Relaxed structures from a DFT study of an ordered monolayer of the thiol C8H18S (R-SH → RS* + ½ H2, R = octyl) on bare Ta(110)

They can include metastable forms, forms that only their symmetry keeps from distorting, and reference structures, such as a clean host or a free molecule. Many lattices were held, and may come from another functional. Learned potentials proposed many of the starting structures, and made any amorphous part.

A slab (16 C, 34 H, 2 S and 20 Ta atoms), relaxed in rev-vdW-DF2 with the first 10 atoms held:
72
Lattice="-6.6556 2.6893 0 -0.9508 -5.3786 0 0 0 36" pbc="T T F"
Ta -2.852 -4.034 1
Ta -6.656 -1.345 1
Ta -3.803 -1.345 1
Ta -0.951 -1.345 1
Ta -4.754 1.345 1
Ta -4.754 -2.689 3.329
Ta -1.902 -2.689 3.329
Ta -5.705 0 3.329
Ta -2.852 0 3.329
Ta 0 0 3.329
Ta -0.97 -1.364 5.605
Ta -3.827 -1.348 5.644
Ta -4.736 1.385 5.611
Ta -2.844 -4.034 5.695
Ta -6.675 -1.337 5.655
Ta -2.907 -0.082 7.934
Ta -0.123 -0.118 7.938
Ta -5.644 0.153 7.866
Ta -1.858 -2.675 8.061
Ta -4.814 -2.57 8.086
S -6.641 -1.27 9.532
S -3.412 -3.819 9.678
C -6.666 -0.837 11.346
H -2.482 -0.984 11.375
H -6.182 0.152 11.397
C -3.656 -4.219 11.471
H -1.076 -3.406 11.595
H -3.8 1.117 11.58
H -0.989 -0.14 11.789
H -6.333 -2.886 11.865
H -3.284 -3.35 12.04
H -4.895 -1.862 11.969
C -2.08 -0.136 11.962
C -5.977 -1.889 12.188
C -2.394 -0.284 13.456
H -3.493 -0.337 13.588
H -2.091 -2.419 13.704
C -6.219 -1.745 13.692
H -7.308 -1.731 13.887
H -0.655 -1.443 14.035
H -2.083 0.641 13.981
H -5.835 -0.771 14.052
H -4.965 1.529 14.067
C -1.753 -1.472 14.168
H -4.482 -2.861 14.35
C -5.58 -2.882 14.49
C -2.098 -1.475 15.658
H -3.2 -1.472 15.774
H -1.864 -3.597 16.011
C -5.908 -2.851 15.981
H -7.008 -2.845 16.111
H -1.753 -0.523 16.107
H -7.068 0.042 16.349
H -4.713 0.404 16.308
H -5.549 -1.899 16.421
C -1.515 -2.641 16.451
H -4.216 -4.026 16.652
C -4.367 1.354 16.761
C -1.893 -2.596 17.932
H -2.995 -2.581 18.023
C -4.736 1.368 18.246
H -1.671 -4.727 18.331
H -5.837 1.365 18.342
H -1.545 -1.64 18.365
H -4.47 -0.767 18.596
C -1.326 -3.762 18.738
H -5.349 -3.059 18.697
H -6.88 -1.079 18.709
C -4.146 0.196 19.026
H -3.045 0.213 18.998
H -1.634 -3.713 19.795
H -4.457 0.213 20.083

A slab (16 C, 34 H, 2 S and 20 Ta atoms), relaxed in rev-vdW-DF2 with the first 10 atoms held:
72
Lattice="-6.6556 2.6893 0 -0.9508 -5.3786 0 0 0 36" pbc="T T F"
Ta -2.852 -4.034 1
Ta -6.656 -1.345 1
Ta -3.803 -1.345 1
Ta -0.951 -1.345 1
Ta -4.754 1.345 1
Ta -4.754 -2.689 3.329
Ta -1.902 -2.689 3.329
Ta -5.705 0 3.329
Ta -2.852 0 3.329
Ta 0 0 3.329
Ta -3.809 -1.351 5.648
Ta -0.966 -1.333 5.639
Ta -4.759 1.316 5.608
Ta -2.838 -4.009 5.652
Ta -6.644 -1.332 5.675
Ta -4.867 -2.794 7.872
Ta -6.654 2.66 7.916
Ta -1.817 -2.587 7.984
Ta -5.696 0.041 7.982
Ta -2.793 0.051 8.033
S -4.157 -1.22 9.594
S -2.282 -4.281 9.79
H -7.01 -2.562 10.936
C -1.347 -4.923 11.291
C -3.995 -1.325 11.434
H -3.011 -1.799 11.574
H -0.96 -0.429 11.634
H -3.471 0.761 11.624
H -4.773 -2.033 11.765
H -0.769 -2.942 11.865
C -4.068 0.006 12.17
H -5.109 0.38 12.184
C -1.284 -3.811 12.322
H -2.315 -3.479 12.542
H -6.219 -1.797 13.474
H -2.474 -0.51 13.533
C -7.265 -1.481 13.646
C -3.527 -0.169 13.596
H -4.015 -3.464 13.983
H -1.123 -5.037 14.107
H -4.074 -0.99 14.099
H -6.781 0.566 14.131
C -3.589 1.076 14.482
C -0.645 -2.979 14.606
H -4.64 1.4 14.601
H -1.697 -2.656 14.737
H -1.917 0.5 15.729
H -5.635 -0.879 15.858
C -2.966 0.831 15.859
C -6.687 -0.557 15.977
H -3.423 -2.488 16.31
H -3.488 -0.015 16.347
H -6.204 1.503 16.422
H -7.212 -1.406 16.456
C -3.95 -3.336 16.791
H -4.996 -3.003 16.929
C -6.745 0.662 16.899
H -1.139 -1.691 16.998
H -2.282 -3.969 18.008
C -3.319 -3.614 18.157
H -5.118 0.045 18.177
C -6.156 0.409 18.288
H -2.793 -1.547 18.617
H -2.907 0.93 18.643
H -6.572 -2.899 18.713
H -6.715 -0.411 18.777
C -3.318 -2.398 19.082
C -6.174 1.649 19.182
H -4.345 -2.069 19.309
H -0.549 -0.694 19.36
H -2.818 -2.616 20.039
H -5.713 1.45 20.162

A slab (16 C, 34 H, 2 S and 20 Ta atoms), relaxed in rev-vdW-DF2 with the first 10 atoms held:
72
Lattice="6.6556 5.3786 0 -3.8032 2.6893 0 0 0 36" pbc="T T F"
Ta -1.902 1.345 1
Ta 0.951 1.345 1
Ta 0 4.034 1
Ta 2.852 4.034 1
Ta 1.902 6.723 1
Ta 0 0 3.329
Ta -0.951 2.689 3.329
Ta 1.902 2.689 3.329
Ta 0.951 5.379 3.329
Ta 3.803 5.379 3.329
Ta -0.003 4.042 5.629
Ta 2.828 4.01 5.597
Ta 4.761 6.717 5.634
Ta 1.928 6.753 5.611
Ta 0.946 1.34 5.698
Ta 3.74 5.294 7.891
Ta 1.015 5.464 7.9
Ta -0.952 2.709 7.987
Ta 1.913 2.733 7.973
Ta 2.85 8.015 8.061
S 4.907 6.497 9.629
S -0.187 4.322 9.693
H 2.54 3.285 11.055
C -0.758 5.031 11.326
H -2.783 2.315 11.401
C 4.458 6.761 11.416
H -1.496 4.326 11.742
H 1.167 5.897 11.735
H 3.785 5.926 11.675
H -0.231 2.13 11.9
C 0.417 5.273 12.261
C -1.005 1.483 12.354
H -0.551 0.484 12.484
H 0.912 4.31 12.489
H 3.356 4.256 13.333
H -1.872 3.047 13.567
C 3.788 3.264 13.564
C -1.424 2.046 13.716
H 2.973 2.678 14.032
H 1.94 6.709 14.118
H 4.427 6.794 14.144
H 0.547 2.742 14.28
C 1.123 6.115 14.574
C -0.282 2.157 14.726
H 1.555 5.121 14.798
H 0.128 1.151 14.935
H 4.062 5.089 15.657
H -1.131 3.819 15.816
C 4.477 4.087 15.878
C -0.721 2.814 16.035
H 3.64 3.502 16.309
H -1.559 2.233 16.468
H 2.621 7.494 16.5
H 1.228 3.531 16.647
C 1.781 6.907 16.924
C 0.392 2.941 17.074
H 2.193 5.905 17.151
H 0.807 1.94 17.295
H 4.685 5.872 17.983
H -0.499 4.593 18.142
C 5.112 4.879 18.22
C -0.076 3.598 18.374
H 4.282 4.285 18.646
H -0.909 3.004 18.797
H -3.404 2.943 18.868
H 1.871 4.337 19.023
C 6.217 5.034 19.265
C 1.031 3.741 19.418
H 2.819 6.743 19.566
H 1.431 2.757 19.712
H 5.848 5.536 20.173
H 0.667 4.24 20.329

A slab (8 C, 17 H, 1 S and 12 Ta atoms), relaxed in rev-vdW-DF2 with the first 6 atoms held:
38
Lattice="4.754 2.6893 0 -3.8032 2.6893 0 0 0 36" pbc="T T F"
Ta -1.902 1.345 1
Ta 0.951 1.345 1
Ta 0 4.034 1
Ta 0 0 3.329
Ta -0.951 2.689 3.329
Ta 1.902 2.689 3.329
Ta -1.876 1.379 5.635
Ta -0.025 3.997 5.634
Ta 0.951 1.344 5.676
Ta 1.973 2.783 7.909
Ta 0.884 5.278 7.903
Ta -0.955 2.69 8.079
S 0.897 1.378 9.559
C 1.014 1.2 11.407
H 0.738 4.814 11.36
H -1.809 3.415 11.579
H -1.086 0.898 11.826
H 1.039 2.225 11.816
C -0.126 0.362 11.962
C -3.708 2.702 13.436
H -0.183 3.609 13.416
H -2.74 2.172 13.54
H 0.197 0.94 14.034
H 2.771 2.372 13.96
C -0.065 4.525 14.03
H -1.041 2.353 15.486
H 1.164 3.586 15.542
C 0.199 4.129 15.483
H 1.934 1.122 16.041
H 4.137 2.354 16.093
C -0.905 3.268 16.096
C -0.631 2.869 17.548
H 0.329 2.321 17.599
H 2.86 3.776 17.577
H -2.707 2.559 18.149
C -1.746 2.016 18.153
H -0.489 3.782 18.155
H -1.525 1.735 19.194

A slab (8 C, 17 H, 1 S and 12 Ta atoms), relaxed in rev-vdW-DF2 with the first 6 atoms held:
38
Lattice="4.754 2.6893 0 -3.8032 2.6893 0 0 0 36" pbc="T T F"
Ta -1.902 1.345 1
Ta 0.951 1.345 1
Ta 0 4.034 1
Ta 0 0 3.329
Ta -0.951 2.689 3.329
Ta 1.902 2.689 3.329
Ta 0.923 1.309 5.635
Ta 0.023 4.071 5.636
Ta -1.901 1.344 5.675
Ta 1.829 2.593 7.904
Ta -0.883 2.786 7.91
Ta 0.956 5.37 8.082
S 2.918 3.984 9.56
H 1.477 2.282 11.358
C 2.717 4.037 11.407
H -2.813 2.113 11.581
H -1.08 1.717 11.814
H 3.144 1.964 11.851
C 2.31 2.684 11.968
H 0.641 1.011 13.412
C 1.883 2.785 13.435
H 1.048 3.51 13.517
C 1.445 1.449 14.036
H 2.708 3.209 14.041
H -1.517 3.417 13.992
C 0.951 1.576 15.478
H 0.104 2.29 15.509
H 0.674 5.169 15.478
H 1.748 2.031 16.099
H -2.44 2.225 16.079
C -3.287 2.939 16.102
C 0.01 0.391 17.539
H -0.841 1.098 17.554
H -0.26 3.958 17.563
H 0.799 0.855 18.159
H 1.382 3.732 18.203
C 0.535 4.438 18.158
H 0.155 4.569 19.183

A slab (8 C, 17 H, 1 S and 12 Ta atoms), relaxed in rev-vdW-DF2 with the first 6 atoms held:
38
Lattice="4.754 2.6893 0 -3.8032 2.6893 0 0 0 36" pbc="T T F"
Ta -1.902 1.345 1
Ta 0.951 1.345 1
Ta 0 4.034 1
Ta 0 0 3.329
Ta -0.951 2.689 3.329
Ta 1.902 2.689 3.329
Ta -1.876 1.38 5.635
Ta -0.025 3.997 5.635
Ta 0.949 1.346 5.676
Ta 1.967 2.789 7.908
Ta 0.877 5.284 7.904
Ta -0.958 2.692 8.079
S 0.942 1.343 9.562
H -0.579 3.906 11.326
C 1.072 1.15 11.407
H -2.868 2.758 11.574
H 0.213 1.689 11.842
H 2.479 2.742 11.801
C 2.406 1.646 11.939
C -1.207 3.961 13.412
H 0.958 4.022 13.381
H -1.285 2.86 13.518
H 4.004 2.84 13.916
H 1.767 1.689 14.016
C 0.128 4.426 13.995
H 0.255 2.899 15.523
C 0.317 4.003 15.452
H 2.482 4.098 15.453
H -3.061 2.892 16
H -0.525 4.39 16.058
C 1.636 4.476 16.062
H -0.751 1.5 17.55
C 1.824 4.041 17.517
H 1.789 2.936 17.573
C -1.622 1.86 18.123
H -1.587 2.962 18.117
H 0.97 4.401 18.118
H -1.499 1.527 19.166

A slab (16 C, 34 H, 2 S and 28 Ta atoms), relaxed in rev-vdW-DF2 with the first 14 atoms held:
80
Lattice="8.5572 8.0679 0 -3.8032 2.6893 0 0 0 36" pbc="T T F"
Ta -1.902 1.345 1
Ta 0.951 1.345 1
Ta 0 4.034 1
Ta 2.852 4.034 1
Ta 1.902 6.723 1
Ta 4.754 6.723 1
Ta 3.803 9.412 1
Ta 0 0 3.329
Ta -0.951 2.689 3.329
Ta 1.902 2.689 3.329
Ta 0.951 5.379 3.329
Ta 3.803 5.379 3.329
Ta 2.852 8.068 3.329
Ta 5.705 8.068 3.329
Ta 2.85 4.03 5.55
Ta -1.885 1.368 5.641
Ta 3.791 9.388 5.637
Ta 0.948 1.343 5.678
Ta -0.019 4.011 5.662
Ta 1.919 6.743 5.661
Ta 4.76 6.727 5.678
Ta 0.947 5.375 7.839
Ta 1.977 2.804 7.896
Ta 3.727 5.264 7.873
Ta 5.773 8.154 7.936
Ta 4.691 10.665 7.924
Ta -0.968 2.691 8.084
Ta 2.87 8.065 8.069
S 0.941 1.393 9.57
S 4.806 6.617 9.571
H 1.846 6.965 11.003
H 3.92 4.375 11.29
C 1.04 1.318 11.43
H -2.184 1.936 11.374
C 4.941 6.27 11.4
C 4.892 4.771 11.644
H 4.649 10.26 11.614
H -1.78 4.44 11.68
H 5.897 6.721 11.712
H 0.247 1.985 11.807
C -2.913 2.575 11.912
H 4.111 6.81 11.887
H 2.009 5.071 12.659
H 0.282 5.18 13.003
C 1.321 7.077 13.105
C 1.272 5.562 13.324
H 6.449 8.427 13.272
C -2.715 2.424 13.423
H 2.304 7.463 13.442
H 4.725 8.649 13.589
H -1.72 2.82 13.706
H 4.371 4.878 13.752
C 5.729 9.031 13.86
H 0.348 0.351 13.969
H 2.229 3.15 14.374
H 0.496 3.26 14.703
C 1.53 5.161 14.775
C 1.483 3.654 15.02
H 2.518 5.552 15.091
H 6.586 6.727 15.102
C 5.976 8.788 15.348
H 0.79 5.66 15.43
H 4.867 6.934 15.452
H 6.978 9.171 15.624
C 5.875 7.308 15.722
H 5.252 9.372 15.949
H -1.403 3.917 16.117
H 0.666 1.372 16.474
C 1.734 3.275 16.481
C 1.662 1.769 16.732
H 2.725 3.658 16.789
H 2.902 7.611 16.935
H 0.997 3.794 17.121
C 6.141 7.015 17.198
H 4.987 5.168 17.319
H 7.155 7.368 17.463
C 2.203 8.219 17.535
H -1.946 4.211 17.787
H 5.442 7.604 17.82
H 2.41 8.019 18.598

A slab (16 C, 34 H, 2 S and 28 Ta atoms), relaxed in rev-vdW-DF2 with the first 14 atoms held:
80
Lattice="-9.5081 2.6893 0 -0.9508 -5.3786 0 0 0 36" pbc="T T F"
Ta -2.852 -4.034 1
Ta -9.508 -1.345 1
Ta -6.656 -1.345 1
Ta -3.803 -1.345 1
Ta -0.951 -1.345 1
Ta -7.606 1.345 1
Ta -4.754 1.345 1
Ta -7.606 -2.689 3.329
Ta -4.754 -2.689 3.329
Ta -1.902 -2.689 3.329
Ta -8.557 0 3.329
Ta -5.705 0 3.329
Ta -2.852 0 3.329
Ta 0 0 3.329
Ta -2.837 -4.003 5.635
Ta -0.968 -1.373 5.634
Ta -4.764 1.312 5.614
Ta -7.592 1.384 5.607
Ta -9.505 -1.345 5.66
Ta -6.656 -1.346 5.698
Ta -3.809 -1.344 5.664
Ta -4.894 -2.809 7.925
Ta -0.084 -0.102 7.919
Ta -8.419 0.132 7.886
Ta -2.78 0.109 7.911
Ta -7.677 -2.706 7.991
Ta -5.629 0.018 7.972
Ta -1.895 -2.689 8.067
S -3.757 -1.398 9.536
S -9.498 -1.293 9.51
H -7.883 0.382 10.97
H -2.529 0.532 11.172
C -3.929 -1.086 11.368
C -9.462 -1.034 11.353
H -4.881 -0.532 11.444
H -0.845 -3.103 11.544
H -9.602 -2.021 11.822
C -8.184 -0.323 11.773
H -4.043 -2.07 11.854
H -7.357 -1.053 11.857
H -1.853 -0.905 11.949
C -2.76 -0.272 11.9
H -6.738 1.831 12.622
H -9.187 1.185 12.937
H -2.474 -3.518 13.006
C -8.356 0.464 13.073
H -3.926 1.03 13.17
C -3.05 0.359 13.266
C -7.095 1.227 13.48
H -6.284 0.506 13.701
C -2.806 -4.222 13.794
H -8.669 -0.205 13.896
H -1.953 -4.909 13.963
H -3.336 -0.42 14
H -6.626 -1.892 14.29
H -9.076 -2.521 14.452
C -8.272 -3.245 14.69
H -1.501 -1.995 14.747
H -3.918 -2.723 14.883
C -3.087 -3.429 15.07
C -7.026 -2.483 15.139
H -6.232 -3.205 15.408
H -7.7 1.529 15.536
C -1.863 -2.654 15.56
H -1.038 -3.365 15.762
H -3.439 -4.113 15.868
H -5.588 -0.233 15.964
H -8.075 -0.829 16.052
C -7.287 -1.555 16.327
H -0.504 -0.382 16.487
H -2.935 -1.096 16.604
C -2.119 -1.813 16.811
C -6.037 -0.81 16.792
H -7.701 -2.147 17.164
H -5.272 -1.514 17.157
C -0.877 -1.055 17.278
H -9.568 0.939 17.531
H -2.486 -2.468 17.623
H -6.26 -0.105 17.609
H -1.083 -0.443 18.17

A slab (16 C, 34 H, 2 S and 28 Ta atoms), relaxed in rev-vdW-DF2 with the first 14 atoms held:
80
Lattice="0 8.0679 0 -6.6556 2.6893 0 0 0 36" pbc="T T F"
Ta -1.902 1.345 1
Ta -5.705 4.034 1
Ta -2.852 4.034 1
Ta 0 4.034 1
Ta -3.803 6.723 1
Ta -0.951 6.723 1
Ta -4.754 9.412 1
Ta 0 0 3.329
Ta -3.803 2.689 3.329
Ta -0.951 2.689 3.329
Ta -4.754 5.379 3.329
Ta -1.902 5.379 3.329
Ta -5.705 8.068 3.329
Ta -2.852 8.068 3.329
Ta -2.874 4.003 5.61
Ta -5.701 4.054 5.623
Ta -0.953 6.702 5.625
Ta -3.778 6.757 5.606
Ta -1.899 1.326 5.691
Ta -0.001 4.031 5.673
Ta -4.758 9.431 5.684
Ta -1.97 5.188 7.889
Ta -4.669 5.571 7.88
Ta -0.957 2.632 7.981
Ta -3.783 2.699 7.998
Ta -5.702 8.123 7.966
Ta -2.882 8.071 8.024
Ta -6.649 10.745 7.962
S -5.53 4.097 9.58
S -1.218 6.741 9.576
H -3.011 4.041 11.012
H -3.703 2.433 11.176
H -5.562 9.101 11.18
H -6.41 7.566 11.326
C -5.127 4.038 11.402
C -1.034 6.602 11.419
C -3.739 3.455 11.606
H -5.202 5.084 11.743
C -6.377 8.595 11.735
H -1.919 6.045 11.772
H -1.084 7.633 11.808
H -5.918 3.444 11.887
H -1.18 3.359 12.637
H -1.918 1.768 12.829
H -3.898 8.487 12.867
C -3.302 3.414 13.072
H -4.645 6.903 13.062
C -1.913 2.795 13.247
C -6.029 8.559 13.223
H -3.302 4.441 13.488
C -4.652 7.936 13.462
H -6.041 9.589 13.633
H -4.037 2.845 13.672
H -0.144 5.311 13.786
H -5.982 5.368 14.297
H -0.078 1.093 14.501
H -2.099 7.851 14.559
C -1.453 2.755 14.705
H -2.844 6.263 14.754
C -0.072 2.127 14.901
C -4.231 7.915 14.931
H -1.445 3.785 15.112
C -2.851 7.297 15.154
H -2.197 2.2 15.309
H -4.237 8.949 15.329
H -4.983 7.361 15.524
H -4.128 4.688 15.983
H -4.899 3.102 16.2
H -0.278 7.124 16.235
C -6.277 4.788 16.363
H -1.074 5.562 16.526
C -4.901 4.148 16.553
C -2.422 7.275 16.621
H -6.265 5.821 16.76
C -1.056 6.622 16.833
H -0.371 1.554 16.965
H -2.408 8.311 17.008
H -3.186 6.74 17.215
H -4.597 4.141 17.612
H -0.744 6.659 17.888
